Relaxed point defects in P2SeS3Br2Zn8 (P-4)

Each is one defect in a periodic cell, named by the atoms that it adds and removes. Nearby atoms may have rearranged, and its site needn't be the most stable one. Unless it was free, the lattice is the bulk crystal's, which may come from another functional.

Zn in place of one Br atom (Br7P8S12Se4Zn33, charge -1), relaxed in r2SCAN:
64
Lattice="-11.202 0 0 0 -11.202 0 -5.601 -5.601 11.0654" pbc="T T T"
P -5.59 -11.175 0.002
P -0.034 -0.09 0.005
Se -8.57 -8.529 0.187
Se -2.675 -8.299 0.177
Zn -1.625 -1.274 1.121
Zn -4.058 -10.008 1.238
Zn -7.205 -6.815 1.192
Zn -4.176 -4.451 1.243
Zn -9.662 -4.354 1.181
Zn -7.111 -1.113 1.257
Zn -1.152 -6.509 1.583
Zn -10.379 -10.353 1.933
S -2.852 -11.34 2.737
S -8.378 -5.501 2.744
Br -5.611 -8.405 2.775
S -2.83 -5.462 2.813
Br -11.208 -2.806 2.793
Br -5.625 -2.784 2.777
S -8.442 -11.311 2.857
Zn -11.334 -8.286 2.885
Zn -12.411 -10.18 3.968
Zn -9.834 -6.699 4.112
Zn -7.282 -9.882 4.296
Zn -3.91 -6.944 4.271
Zn -7.121 -4.351 4.33
Zn -9.558 -12.607 4.436
Zn -4.068 -12.477 4.352
Zn -12.826 -4.212 4.374
P -13.763 -8.541 5.239
P -8.574 -8.298 5.349
S -5.652 -11.158 5.501
S -5.534 -5.667 5.486
P -2.858 -13.952 5.612
S -11.156 -11.344 5.612
S -11.235 -5.484 5.573
P -8.328 -2.897 5.617
Zn -4.17 -9.607 6.533
Zn -12.453 -7.228 6.593
Zn -6.954 -7.205 6.596
Zn -9.947 -9.601 6.655
Zn -12.503 -12.814 6.843
Zn -6.856 -12.773 6.769
Zn -4.341 -4.056 6.775
Zn -9.901 -4.015 6.845
S -5.531 -8.367 8.07
Br -8.398 -11.185 8.214
S -11.224 -8.4 8.213
Br -13.997 -5.637 8.22
S -5.606 -14.017 8.319
Br -14.017 -11.175 8.258
Br -8.383 -5.63 8.292
S -11.21 -14.022 8.377
Zn -6.726 -9.675 9.622
Zn -15.646 -7.082 9.716
Zn -12.372 -9.728 9.751
Zn -10.081 -7.079 9.762
Zn -12.473 -15.269 9.926
Zn -6.758 -15.273 9.931
Zn -15.64 -12.759 9.925
Zn -9.992 -12.751 9.928
Se -8.466 -8.504 10.922
P -5.576 -11.09 10.981
Se -13.966 -8.334 10.984
P -11.261 -11.233 11.055

Zn in place of one Br atom (Br7P8S12Se4Zn33, charge -3), relaxed in r2SCAN:
64
Lattice="-11.202 0 0 0 -11.202 0 -5.601 -5.601 11.0654" pbc="T T T"
P -11.209 -11.204 0.042
P -0.072 -5.565 0.004
Se -8.4 -2.797 0.034
Se -8.516 -8.466 0.152
Zn -1.63 -1.2 1.099
Zn -4.138 -10.019 1.194
Zn -7.176 -6.753 1.179
Zn -4.139 -4.408 1.229
Zn -9.722 -4.499 1.294
Zn -7.172 -1.088 1.29
Zn -1.38 -6.908 1.414
Zn -10.633 -10.261 2.109
S -2.923 -11.325 2.698
Br -5.584 -8.39 2.754
S -8.355 -5.594 2.824
S -2.817 -5.46 2.751
Br -11.184 -2.777 2.795
Br -5.663 -2.765 2.769
S -8.471 -11.199 2.86
Zn -11.388 -8.076 2.999
Zn -12.427 -10.083 3.879
Zn -9.729 -7.054 4.234
Zn -3.891 -6.888 4.234
Zn -4.072 -12.518 4.297
Zn -12.769 -4.276 4.343
Zn -9.548 -12.521 4.442
Zn -7.238 -9.899 4.355
Zn -7.165 -4.373 4.359
P -13.774 -8.516 5.197
P -2.822 -13.969 5.537
S -5.574 -11.171 5.52
S -5.488 -5.609 5.497
P -8.317 -14.039 5.61
S -11.151 -11.286 5.632
P -8.296 -8.305 5.581
S -11.127 -5.442 5.564
Zn -12.277 -7.273 6.389
Zn -4.103 -9.586 6.552
Zn -9.858 -9.591 6.656
Zn -6.685 -7.222 6.717
Zn -12.505 -12.785 6.764
Zn -6.808 -12.766 6.768
Zn -4.28 -4.017 6.773
Zn -9.905 -3.948 6.832
S -11.214 -8.386 8.177
S -5.346 -8.374 8.203
Br -13.997 -5.611 8.233
S -11.287 -14.006 8.316
S -5.569 -14.007 8.314
Br -13.991 -11.162 8.252
Br -8.347 -11.202 8.251
Br -8.378 -5.607 8.287
Zn -6.622 -9.656 9.687
Zn -10.088 -7.065 9.743
Zn -10.095 -12.687 9.787
Zn -12.385 -9.657 9.754
Zn -15.571 -7.024 9.84
Zn -12.505 -15.259 9.875
Zn -6.786 -15.293 9.878
Zn -15.655 -12.73 9.958
Se -8.434 -8.46 10.895
Se -8.47 -13.962 11.003
P -11.241 -11.163 11.029
P -11.268 -5.594 11.031

Zn in place of one Br atom (Br7P8S12Se4Zn33, charge +2, atomic moments summing to 0.5 μB), relaxed in r2SCAN:
64
Lattice="-11.202 0 0 0 -11.202 0 -5.601 -5.601 11.0654" pbc="T T T"
P -0.058 -11.17 0.035
Se -8.403 -8.394 0.008
P -11.163 -5.604 0.004
P -5.616 -5.582 0.042
Se -8.402 -2.791 0.037
Se -2.772 -8.418 0.064
Zn -9.561 -10.109 1.203
Zn -1.598 -6.579 1.192
Zn -4.212 -10.037 1.306
Zn -7.101 -6.768 1.295
Zn -9.713 -4.419 1.302
Zn -4.132 -4.405 1.301
Zn -1.508 -1.321 1.262
Zn -7.078 -1.178 1.297
Zn -1.037 -9.602 1.697
S -8.388 -11.198 2.822
S -2.783 -11.214 2.778
Br -5.597 -8.396 2.797
S -8.39 -5.576 2.82
S -2.812 -5.566 2.828
Br -11.199 -2.78 2.79
Br -5.574 -2.766 2.81
Zn -7.169 -9.885 4.334
Zn -4.032 -6.874 4.338
Zn -12.773 -4.287 4.342
Zn -7.144 -4.289 4.338
Zn -9.604 -12.478 4.356
Zn -4.071 -12.505 4.409
Zn -12.786 -9.967 4.416
Zn -9.483 -6.71 4.501
P -8.381 -13.993 5.535
S -11.18 -11.198 5.548
S -5.6 -11.165 5.55
P -13.966 -8.37 5.502
P -8.411 -8.402 5.546
S -5.589 -5.596 5.537
P -13.976 -13.982 5.553
S -11.199 -5.567 5.554
Zn -6.884 -12.764 6.736
Zn -4.276 -9.597 6.732
Zn -12.467 -7.168 6.744
Zn -6.872 -7.174 6.73
Zn -9.9 -3.979 6.746
Zn -4.298 -4.018 6.725
Zn -12.481 -12.761 6.773
Zn -9.922 -9.602 6.768
S -5.588 -13.994 8.25
S -11.182 -13.99 8.287
Br -14 -11.183 8.286
Br -8.386 -11.206 8.29
S -11.211 -8.39 8.274
S -5.566 -8.353 8.274
Br -14.021 -5.594 8.301
Br -8.391 -5.59 8.289
Zn -6.792 -15.313 9.688
Zn -12.353 -15.293 9.812
Zn -15.633 -12.706 9.786
Zn -10.079 -12.604 9.762
Zn -12.366 -9.692 9.813
Zn -6.721 -9.71 9.778
Zn -15.557 -7.087 9.795
Zn -10.037 -7.095 9.803
Se -8.407 -8.446 11.022
P -11.22 -5.614 11.06

Zn in place of one Br atom (Br7P8S12Se4Zn33, charge -2, atomic moments summing to 0.5 μB), relaxed in r2SCAN:
64
Lattice="-11.202 0 0 0 -11.202 0 -5.601 -5.601 11.0654" pbc="T T T"
Se -2.806 -8.332 0.031
P -0.027 -0.033 0.032
Se -8.542 -8.497 0.161
Zn -1.637 -1.227 1.115
Zn -4.104 -10.018 1.228
Zn -7.193 -6.784 1.178
Zn -9.694 -4.434 1.238
Zn -4.158 -4.429 1.223
Zn -7.143 -1.11 1.291
Zn -1.323 -6.721 1.427
Zn -10.547 -10.335 2.071
S -2.888 -11.324 2.733
Br -5.607 -8.404 2.769
S -8.363 -5.548 2.783
S -2.835 -5.472 2.771
Br -11.201 -2.788 2.791
Br -5.643 -2.782 2.775
S -8.465 -11.251 2.863
Zn -11.364 -8.148 2.899
Zn -12.39 -10.117 3.921
Zn -9.768 -6.897 4.156
Zn -4.071 -12.507 4.327
Zn -7.262 -9.897 4.341
Zn -3.901 -6.931 4.251
Zn -7.146 -4.367 4.35
Zn -12.79 -4.264 4.343
Zn -9.557 -12.567 4.44
P -13.766 -8.535 5.227
S -5.611 -11.171 5.519
P -8.428 -8.304 5.486
S -5.51 -5.644 5.491
P -2.837 -13.981 5.562
S -11.158 -11.318 5.626
S -11.187 -5.496 5.563
P -8.333 -2.875 5.617
Zn -12.411 -7.234 6.544
Zn -4.137 -9.601 6.553
Zn -9.904 -9.604 6.659
Zn -6.821 -7.215 6.669
Zn -12.517 -12.804 6.794
Zn -6.84 -12.777 6.772
Zn -9.914 -4.008 6.828
Zn -4.31 -4.044 6.772
S -5.436 -8.362 8.143
Br -8.377 -11.194 8.23
S -11.219 -8.396 8.204
Br -13.991 -5.639 8.224
S -11.263 -14.029 8.33
S -5.587 -14.019 8.314
Br -14.005 -11.175 8.255
Br -8.387 -5.622 8.294
Zn -6.673 -9.662 9.646
Zn -10.07 -12.726 9.831
Zn -12.385 -9.685 9.757
Zn -10.088 -7.069 9.758
Zn -15.614 -7.048 9.793
Zn -12.486 -15.264 9.909
Zn -6.787 -15.282 9.898
Zn -15.64 -12.744 9.932
Se -8.447 -8.477 10.906
P -11.255 -11.198 11.033
P -5.621 -11.126 11.012
Se -13.993 -8.367 11.049
P -11.237 -16.79 11.061

Zn in place of one S atom (Br8P8S11Se4Zn33, charge +2), relaxed in r2SCAN:
64
Lattice="-11.202 0 0 0 -11.202 0 -5.601 -5.601 11.0654" pbc="T T T"
Se -8.397 -8.39 0.005
P -11.203 -5.601 0.005
Se -2.796 -2.814 0.004
P -5.613 -0.009 0.001
P -5.601 -5.601 0.054
Zn -9.71 -10.046 1.19
Zn -4.134 -10.017 1.227
Zn -1.523 -6.746 1.241
Zn -9.692 -4.459 1.249
Zn -7.082 -1.201 1.236
Zn -1.487 -1.15 1.188
Zn -7.107 -6.765 1.292
Zn -4.098 -4.435 1.294
S -2.818 -11.227 2.745
S -8.389 -11.177 2.751
Br -11.203 -8.421 2.78
Br -5.589 -8.401 2.797
S -8.409 -5.588 2.818
S -2.797 -5.613 2.818
Br -11.202 -2.777 2.778
Br -5.614 -2.791 2.808
Zn -9.344 -12.787 4.003
Zn -13.103 -9.585 3.975
Zn -4.052 -12.458 4.312
Zn -7.145 -9.936 4.302
Zn -9.637 -6.853 4.334
Zn -4.037 -6.875 4.342
Zn -12.773 -4.346 4.333
Zn -7.175 -4.329 4.348
S -5.607 -11.206 5.526
P -8.375 -8.391 5.461
S -11.205 -5.602 5.539
S -5.602 -5.603 5.541
P -2.823 -2.803 5.462
P -8.399 -14.032 5.599
Zn -11.186 -11.191 5.595
P -14.019 -8.371 5.601
Zn -6.866 -12.774 6.737
Zn -4.347 -9.636 6.731
Zn -6.877 -7.173 6.728
Zn -4.323 -4.026 6.72
Zn -12.464 -7.158 6.756
Zn -9.942 -4.052 6.764
Zn -12.783 -13.051 7.056
Zn -9.622 -9.345 7.055
S -5.584 -13.992 8.249
S -5.609 -8.408 8.247
S -11.185 -14.02 8.316
Br -13.989 -11.201 8.281
Br -8.416 -11.202 8.285
S -11.226 -8.387 8.316
Br -13.998 -5.59 8.251
Br -8.408 -5.615 8.263
Zn -12.396 -15.333 9.834
Zn -6.762 -15.293 9.775
Zn -15.658 -12.715 9.828
Zn -6.733 -9.684 9.823
Zn -15.636 -7.104 9.773
Zn -10.012 -7.079 9.838
Zn -10.053 -12.691 9.871
Zn -12.355 -9.71 9.88
P -5.597 -5.597 11.01
Se -8.396 -14.008 11.055
Se -14.019 -8.404 11.058

Zn in place of one S atom (Br8P8S11Se4Zn33, charge +4), relaxed in r2SCAN:
64
Lattice="-11.202 0 0 0 -11.202 0 -5.601 -5.601 11.0654" pbc="T T T"
Se -8.372 -8.431 0.006
Se -2.745 -2.882 0.004
Se -8.427 -2.801 0.02
P -5.632 -0.031 0.02
P -5.531 -5.655 0.104
Zn -9.688 -10.104 1.174
Zn -4.129 -10.031 1.21
Zn -1.509 -6.784 1.206
Zn -9.681 -4.505 1.245
Zn -1.446 -1.192 1.191
Zn -7.106 -6.786 1.289
Zn -4.051 -4.466 1.346
Zn -7.057 -1.231 1.29
S -8.395 -11.207 2.749
S -2.804 -11.242 2.72
Br -11.165 -8.426 2.754
Br -5.568 -8.428 2.818
S -2.74 -5.673 2.83
S -8.389 -5.61 2.805
Br -11.191 -2.802 2.753
Br -5.571 -2.824 2.798
Zn -13.084 -9.52 3.785
Zn -9.253 -12.923 3.902
Zn -4.182 -6.79 4.213
Zn -4.028 -12.461 4.287
Zn -7.206 -9.977 4.304
Zn -9.617 -6.873 4.303
Zn -7.159 -4.353 4.327
Zn -12.749 -4.317 4.28
P -2.84 -2.836 5.427
S -5.616 -11.229 5.47
P -8.37 -8.391 5.454
P -2.801 -8.356 5.51
S -11.152 -5.546 5.462
S -5.609 -5.623 5.553
P -8.35 -2.851 5.582
Zn -4.566 -9.531 6.55
Zn -6.851 -12.781 6.729
Zn -6.895 -7.174 6.723
Zn -12.522 -6.863 6.669
Zn -9.888 -4.054 6.74
Zn -4.342 -4.024 6.691
Zn -12.81 -13.318 7.105
Zn -12.953 -9.489 7.172
Zn -9.479 -9.269 7.158
S -5.601 -14.029 8.234
S -5.599 -8.404 8.23
Br -13.994 -5.596 8.242
S -11.119 -14.073 8.32
Br -13.901 -11.331 8.324
Br -8.406 -11.212 8.27
S -11.278 -8.4 8.273
Br -8.421 -5.661 8.258
Zn -6.784 -15.336 9.749
Zn -12.352 -15.339 9.833
Zn -10.013 -12.7 9.849
Zn -6.704 -9.747 9.774
Zn -15.627 -7.11 9.773
Zn -15.769 -12.886 9.935
Zn -9.828 -6.974 9.993
Zn -12.214 -9.602 10.153
Se -8.386 -14.037 11.04
P -5.6 -5.613 10.993
P -16.79 -11.231 11.058

Zn in place of one S atom (Br8P8S11Se4Zn33, charge -2), relaxed in r2SCAN:
64
Lattice="-11.202 0 0 0 -11.202 0 -5.601 -5.601 11.0654" pbc="T T T"
Se -2.74 -8.438 0.046
P -11.151 -5.602 0.022
P -11.168 -0.004 0.003
P -5.657 -11.106 0.192
Se -2.705 -2.825 0.157
Zn -7.118 -6.735 1.178
Zn -9.579 -4.393 1.155
Zn -9.712 -9.993 1.267
Zn -1.442 -6.768 1.286
Zn -4.056 -4.509 1.287
Zn -7.234 -1.146 1.274
Zn -1.444 -1.129 1.311
Zn -4.144 -9.938 1.365
Br -11.137 -2.777 2.72
S -2.859 -11.229 2.794
Br -11.209 -8.415 2.803
Br -5.741 -8.324 2.825
S -2.796 -5.653 2.826
S -8.373 -5.605 2.779
Br -5.62 -2.83 2.798
S -8.456 -11.146 2.858
Zn -12.811 -4.219 4.223
Zn -9.65 -12.519 4.307
Zn -4.095 -12.499 4.334
Zn -12.887 -9.954 4.322
Zn -9.573 -6.875 4.345
Zn -4.133 -6.904 4.3
Zn -7.193 -4.317 4.34
Zn -7.336 -9.902 4.505
S -11.179 -5.433 5.292
S -11.338 -11.34 5.398
P -8.393 -13.981 5.531
S -5.638 -11.182 5.541
P -2.895 -8.399 5.462
P -2.88 -2.833 5.511
S -5.674 -5.652 5.562
P -8.635 -8.457 5.721
Zn -12.375 -7.208 6.381
Zn -9.925 -4.014 6.709
Zn -12.587 -12.822 6.753
Zn -6.879 -12.786 6.766
Zn -10.465 -9.683 6.826
Zn -4.312 -9.623 6.786
Zn -7.015 -7.225 6.802
Zn -4.334 -4.095 6.756
Zn -11.007 -7.725 8.121
Br -14.05 -11.229 8.237
S -11.216 -14.017 8.259
S -5.587 -14.018 8.261
S -5.614 -8.389 8.296
Br -14.056 -5.566 8.265
Br -8.373 -5.519 8.291
Br -8.243 -11.32 8.352
Zn -11.096 -9.814 9.241
Zn -15.619 -12.664 9.746
Zn -12.372 -15.387 9.769
Zn -6.745 -15.351 9.774
Zn -9.991 -12.768 9.843
Zn -6.748 -9.729 9.826
Zn -15.557 -7.152 9.89
Zn -10.24 -7.281 10.246
Se -14.003 -13.996 11.022
P -11.144 -11.214 11.045
Se -13.834 -8.45 10.958

Zn in place of one S atom (Br8P8S11Se4Zn33, charge -4), relaxed in r2SCAN:
64
Lattice="-11.202 0 0 0 -11.202 0 -5.601 -5.601 11.0654" pbc="T T T"
P -11.233 -11.181 0.089
P -11.136 -5.659 0.105
Se -8.452 -2.722 0.076
P -5.477 -11.201 0.176
Zn -4.09 -4.567 1.009
Zn -7.02 -6.754 1.073
Zn -1.49 -6.889 1.232
Zn -9.669 -4.451 1.334
Zn -7.027 -1.166 1.329
Zn -9.718 -10.029 1.36
Zn -3.925 -9.997 1.35
Zn -1.518 -1.158 1.371
S -8.286 -5.66 2.738
S -2.856 -5.65 2.693
Br -5.604 -2.921 2.684
S -8.345 -11.223 2.809
Br -11.136 -8.372 2.779
Br -5.644 -8.364 2.775
Br -11.211 -2.899 2.767
S -2.705 -11.155 2.911
Zn -3.995 -6.977 4.239
Zn -12.862 -4.356 4.248
Zn -4.017 -12.479 4.251
Zn -9.601 -6.895 4.267
Zn -7.065 -4.499 4.346
Zn -9.502 -12.502 4.475
Zn -7.321 -9.949 4.47
Zn -12.516 -10.158 5.196
S -11.232 -5.591 5.423
P -3.02 -2.955 5.429
S -5.608 -11.217 5.507
P -2.822 -8.413 5.532
S -5.526 -5.745 5.541
P -8.237 -2.963 5.485
P -8.435 -8.321 5.616
Zn -10.819 -11.487 6.029
Zn -12.74 -12.699 6.357
Zn -10.263 -9.358 6.638
Zn -9.994 -3.885 6.628
Zn -4.356 -9.589 6.746
Zn -12.578 -7.091 6.71
Zn -6.872 -12.832 6.768
Zn -6.883 -7.183 6.786
Zn -4.402 -4.11 6.784
S -11.423 -14.212 8.155
S -5.597 -14.071 8.33
Br -7.978 -11.212 8.341
S -5.585 -8.355 8.328
Br -14.088 -5.603 8.333
Br -8.361 -5.585 8.309
Zn -10.822 -11.841 8.411
Br -14.247 -11.113 8.403
S -11.282 -8.077 8.379
Zn -15.62 -12.738 9.839
Zn -6.637 -9.778 9.843
Zn -15.668 -7.014 9.839
Zn -12.174 -15.361 9.901
Zn -12.366 -9.511 9.863
Zn -9.924 -6.984 9.873
Zn -6.831 -15.242 9.97
P -11.187 -11.251 10.737
Se -8.514 -13.925 11.015
Se -13.962 -14.08 11.062
Se -8.326 -8.424 11.056

Zn in place of one S atom (Br8P8S11Se4Zn33, charge +1, atomic moments summing to 0.5 μB), relaxed in r2SCAN:
64
Lattice="-11.202 0 0 0 -11.202 0 -5.601 -5.601 11.0654" pbc="T T T"
Se -8.403 -8.397 0.006
P -11.201 -5.585 0.008
P -5.613 -5.592 0.032
Se -2.805 -2.806 0
Zn -9.742 -10.019 1.238
Zn -4.161 -10.015 1.21
Zn -1.54 -1.124 1.231
Zn -7.106 -6.766 1.288
Zn -1.504 -6.756 1.254
Zn -9.697 -4.449 1.27
Zn -4.11 -4.429 1.283
Zn -7.11 -1.194 1.264
S -2.881 -11.184 2.733
Br -11.198 -8.342 2.737
S -8.419 -11.183 2.792
Br -5.613 -8.392 2.785
S -8.406 -5.592 2.824
S -2.795 -5.587 2.802
Br -11.189 -2.751 2.81
Br -5.621 -2.796 2.812
Zn -9.39 -12.713 4.169
Zn -12.891 -9.815 4.185
Zn -4.04 -12.441 4.301
Zn -7.16 -9.928 4.32
Zn -9.652 -6.889 4.314
Zn -4.037 -6.844 4.326
Zn -12.769 -4.33 4.33
Zn -7.171 -4.341 4.351
S -5.611 -11.203 5.536
Zn -11.24 -11.123 5.46
P -8.4 -8.405 5.489
P -2.838 -8.367 5.516
S -11.204 -5.605 5.535
P -2.795 -2.771 5.47
S -5.595 -5.588 5.551
P -8.367 -2.86 5.623
Zn -4.333 -9.599 6.71
Zn -12.496 -7.194 6.71
Zn -6.886 -7.174 6.725
Zn -4.292 -4.003 6.727
Zn -6.858 -12.774 6.754
Zn -9.933 -4.063 6.772
Zn -12.616 -12.978 6.951
Zn -9.683 -9.536 6.97
Br -13.97 -11.205 8.247
S -5.609 -8.396 8.248
Br -14.013 -5.599 8.248
S -11.177 -14.052 8.33
S -5.564 -13.988 8.262
Br -8.355 -11.22 8.331
S -11.214 -8.416 8.26
Br -8.402 -5.628 8.279
Zn -12.422 -15.352 9.816
Zn -6.753 -15.288 9.785
Zn -15.636 -12.685 9.823
Zn -12.366 -9.71 9.825
Zn -6.735 -9.674 9.823
Zn -15.646 -7.093 9.787
Zn -10.04 -7.105 9.813
Zn -10.052 -12.693 9.858
P -5.614 -5.599 11.044
Se -8.399 -14.002 11.054
Se -14.018 -8.409 11.055
P -11.242 -5.628 11.056

Zn in place of one S atom (Br8P8S11Se4Zn33, charge +3, atomic moments summing to 0.5 μB), relaxed in r2SCAN:
64
Lattice="-11.202 0 0 0 -11.202 0 -5.601 -5.601 11.0654" pbc="T T T"
Se -8.383 -8.413 0.013
Se -8.44 -2.784 0.033
Se -2.779 -2.849 0.025
P -5.583 -5.616 0.072
Zn -9.692 -10.092 1.187
Zn -4.131 -10.023 1.198
Zn -1.507 -6.759 1.229
Zn -7.061 -1.19 1.249
Zn -1.477 -1.167 1.204
Zn -7.107 -6.774 1.295
Zn -9.695 -4.473 1.273
Zn -4.096 -4.449 1.331
S -2.832 -11.222 2.732
S -8.377 -11.191 2.761
Br -11.2 -8.42 2.771
Br -5.569 -8.422 2.825
S -8.402 -5.609 2.823
S -2.763 -5.636 2.832
Br -11.203 -2.785 2.786
Br -5.598 -2.802 2.803
Zn -9.231 -12.92 3.906
Zn -13.087 -9.556 3.872
Zn -4.06 -12.455 4.294
Zn -7.186 -9.944 4.333
Zn -9.639 -6.86 4.334
Zn -4.067 -6.876 4.274
Zn -7.136 -4.381 4.348
Zn -12.77 -4.319 4.33
S -5.61 -11.206 5.516
P -8.407 -8.398 5.48
S -5.568 -5.657 5.55
S -11.198 -5.575 5.523
P -2.849 -2.801 5.452
P -13.978 -8.404 5.626
P -8.343 -2.868 5.587
Zn -12.295 -9.949 6.523
Zn -6.857 -12.775 6.734
Zn -4.419 -9.636 6.725
Zn -6.902 -7.189 6.728
Zn -9.925 -4.031 6.74
Zn -4.334 -4.029 6.709
Zn -12.507 -6.984 6.789
Zn -9.641 -9.401 7.048
Zn -12.801 -13.13 7.066
S -5.595 -14.013 8.243
S -5.62 -8.409 8.248
S -11.164 -14.018 8.306
Br -13.958 -11.178 8.288
Br -8.419 -11.209 8.28
S -11.271 -8.367 8.317
Br -14.011 -5.581 8.269
Br -8.416 -5.633 8.252
Zn -12.362 -15.318 9.833
Zn -6.785 -15.319 9.759
Zn -6.739 -9.714 9.811
Zn -15.656 -7.112 9.783
Zn -15.719 -12.814 9.889
Zn -10.036 -12.677 9.85
Zn -9.919 -7.059 9.872
Zn -12.331 -9.652 10.009
Se -8.394 -14.007 11.043
P -11.207 -5.627 11.042
P -5.611 -5.6 11.012
P -16.789 -11.21 11.064

Zn in place of one S atom (Br8P8S11Se4Zn33, charge -1, atomic moments summing to 0.5 μB), relaxed in r2SCAN:
64
Lattice="-11.202 0 0 0 -11.202 0 -5.601 -5.601 11.0654" pbc="T T T"
P -5.561 -5.665 0.018
P -11.175 -5.571 0.02
P -11.172 -0.024 0.002
P -5.677 -11.064 0.146
Se -2.714 -8.458 0.062
Se -2.779 -2.781 0.057
Zn -7.147 -6.766 1.229
Zn -9.574 -4.4 1.16
Zn -7.186 -1.18 1.246
Zn -9.709 -10.037 1.272
Zn -1.457 -6.745 1.29
Zn -4.094 -4.45 1.259
Zn -1.475 -1.133 1.304
Zn -4.137 -9.959 1.37
Br -11.163 -2.79 2.705
S -8.428 -11.179 2.839
S -2.831 -11.198 2.824
Br -11.205 -8.411 2.804
S -8.408 -5.627 2.811
S -2.826 -5.622 2.805
Br -5.609 -2.812 2.789
Br -5.732 -8.363 2.87
Zn -12.816 -4.22 4.216
Zn -9.637 -12.549 4.276
Zn -12.814 -9.911 4.347
Zn -4.095 -6.902 4.328
Zn -7.19 -4.34 4.333
Zn -4.082 -12.464 4.35
Zn -9.644 -6.902 4.369
Zn -7.342 -9.902 4.484
S -11.281 -11.338 5.414
S -11.204 -5.436 5.363
P -8.378 -13.992 5.516
S -5.633 -11.15 5.548
P -2.825 -8.372 5.517
P -2.882 -2.826 5.498
S -5.676 -5.664 5.562
P -8.643 -8.459 5.744
Zn -12.513 -6.979 6.55
Zn -12.571 -12.829 6.717
Zn -6.868 -12.78 6.735
Zn -4.359 -4.072 6.726
Zn -9.925 -3.975 6.71
Zn -4.297 -9.598 6.773
Zn -7.003 -7.224 6.807
Zn -10.2 -9.885 6.904
Zn -11.064 -7.935 8.116
Br -14.02 -11.235 8.234
S -11.212 -13.988 8.259
S -5.586 -14 8.25
Br -8.253 -11.326 8.34
S -5.596 -8.378 8.288
Br -14.054 -5.53 8.256
Br -8.375 -5.499 8.294
Zn -11.349 -10.135 9.128
Zn -12.398 -15.302 9.773
Zn -6.711 -15.344 9.77
Zn -15.648 -12.646 9.759
Zn -6.749 -9.686 9.818
Zn -9.982 -12.819 9.894
Zn -15.557 -7.186 9.923
Zn -10.094 -6.996 10.05
Se -13.805 -8.477 10.941
Se -14.043 -13.986 11.039

Zn in place of one S atom (Br8P8S11Se4Zn33, charge -3, atomic moments summing to 0.5 μB), relaxed in r2SCAN:
64
Lattice="-11.202 0 0 0 -11.202 0 -5.601 -5.601 11.0654" pbc="T T T"
P -11.221 -11.174 0.092
P -5.485 -11.132 0.082
P -11.126 -5.643 0.116
Se -8.46 -2.721 0.095
Zn -4.065 -4.563 1.026
Zn -7.018 -6.75 1.077
Zn -1.483 -6.873 1.245
Zn -3.983 -9.943 1.332
Zn -7.016 -1.112 1.254
Zn -9.705 -10.013 1.356
Zn -9.66 -4.459 1.373
Zn -1.487 -1.175 1.37
Br -5.626 -2.901 2.647
S -2.858 -5.659 2.723
S -8.298 -11.19 2.785
Br -11.151 -8.399 2.798
Br -5.64 -8.37 2.802
S -8.291 -5.7 2.776
Br -11.224 -2.887 2.795
S -2.817 -11.229 2.872
Zn -4.138 -12.568 4.236
Zn -9.624 -6.961 4.3
Zn -3.99 -7.003 4.281
Zn -12.858 -4.36 4.263
Zn -7.084 -4.49 4.356
Zn -9.45 -12.416 4.464
Zn -7.286 -9.953 4.477
Zn -12.866 -10.423 4.875
S -11.218 -5.596 5.443
P -3.029 -2.959 5.434
S -5.598 -11.215 5.538
P -13.965 -8.464 5.513
P -8.244 -2.917 5.472
S -5.55 -5.758 5.552
P -8.479 -8.408 5.669
Zn -10.942 -11.371 5.87
Zn -12.836 -12.666 6.43
Zn -10.009 -3.858 6.58
Zn -12.51 -7.155 6.693
Zn -6.838 -12.857 6.776
Zn -4.308 -9.592 6.766
Zn -6.914 -7.204 6.79
Zn -4.391 -4.142 6.797
Zn -9.984 -9.573 7.034
S -11.414 -14.036 8.07
S -5.584 -14.087 8.338
S -5.569 -8.356 8.319
Br -14.031 -5.614 8.311
Br -8.359 -5.55 8.274
Zn -10.793 -11.717 8.383
Br -14.213 -11.159 8.391
Br -7.954 -11.247 8.394
S -11.249 -8.11 8.398
Zn -12.174 -15.245 9.829
Zn -15.631 -12.73 9.843
Zn -15.652 -7.005 9.833
Zn -9.889 -6.937 9.841
Zn -6.614 -9.73 9.884
Zn -12.349 -9.481 9.934
Zn -6.832 -15.238 9.979
P -11.169 -11.242 10.747
Se -13.962 -14.059 11.049
Se -8.505 -13.906 11.022
Se -8.333 -8.4 11.054
